Relaxed structures: Fm-3m TaN(100) on Pca21 HfO2(100)

5 cells of TaN(100) on 2 of HfO2(100), with [01-3] along [011]; the film is strained by +2.7% and +2.2% in the plane and −0.7% along its normal. The learned potential PET-MAD placed the film on the substrate, for up to three pairs of terminations. DFT then relaxed up to 6 Å on each side of the interface, with the rest of the substrate held and the rest of the film rigid, and the same atoms of each slab alone.

The strained slab of Fm-3m TaN(100) alone (30 N and 30 Ta atoms), relaxed in r2SCAN+rVV10:
60
Lattice="5.0147 5.0371 0 -5.0147 5.0371 0 0 0 25.6" pbc="T T F"
N 2.1 6.498 7.079
N 0.136 2.459 7.207
N 3.258 3.537 7.176
N -3.864 4.554 7.347
N -0.863 5.458 7.252
Ta -1.898 3.417 7.543
Ta 1.173 4.463 7.52
Ta 4.025 5.576 7.507
Ta -2.793 6.596 7.537
Ta 0.236 7.506 7.517
Ta 2.163 6.638 9.442
Ta 0.317 2.56 9.457
Ta 3.018 3.421 9.459
Ta -3.74 4.32 9.524
N 4.183 5.503 9.537
Ta -0.858 5.649 9.486
N -1.648 3.578 9.629
N 1.123 4.68 9.608
N -2.908 6.374 9.644
N 0.046 7.597 9.626
N -0.022 2.499 11.625
N 3.28 3.552 11.615
N 2.067 6.405 11.609
N -3.879 4.715 11.661
N -0.853 5.554 11.71
Ta -2.028 3.434 11.791
Ta 1.173 4.328 11.781
Ta 4.082 5.588 11.832
Ta -2.925 6.715 11.829
Ta 0.294 7.662 11.827
Ta 0.336 2.42 13.831
Ta 3.345 3.427 13.831
Ta -3.675 4.435 13.831
Ta -0.667 5.442 13.831
Ta 2.342 6.449 13.831
N -1.647 3.418 13.971
N 1.362 4.426 13.971
N 4.37 5.433 13.971
N -2.65 6.44 13.971
N 0.359 7.448 13.971
N 0.191 2.485 15.998
N 3.2 3.493 15.998
N -3.821 4.5 15.998
N -0.812 5.507 15.998
N 2.197 6.515 15.998
Ta -1.811 3.485 16.201
Ta 1.198 4.492 16.201
Ta 4.207 5.5 16.201
Ta -2.814 6.507 16.201
Ta 0.195 7.514 16.201
Ta 0.352 2.378 18.118
Ta 3.361 3.385 18.118
Ta -3.659 4.393 18.118
Ta -0.651 5.4 18.118
Ta 2.358 6.408 18.118
N -1.664 3.392 18.451
N 1.345 4.399 18.451
N 4.354 5.407 18.451
N -2.667 6.414 18.451
N 0.342 7.421 18.451
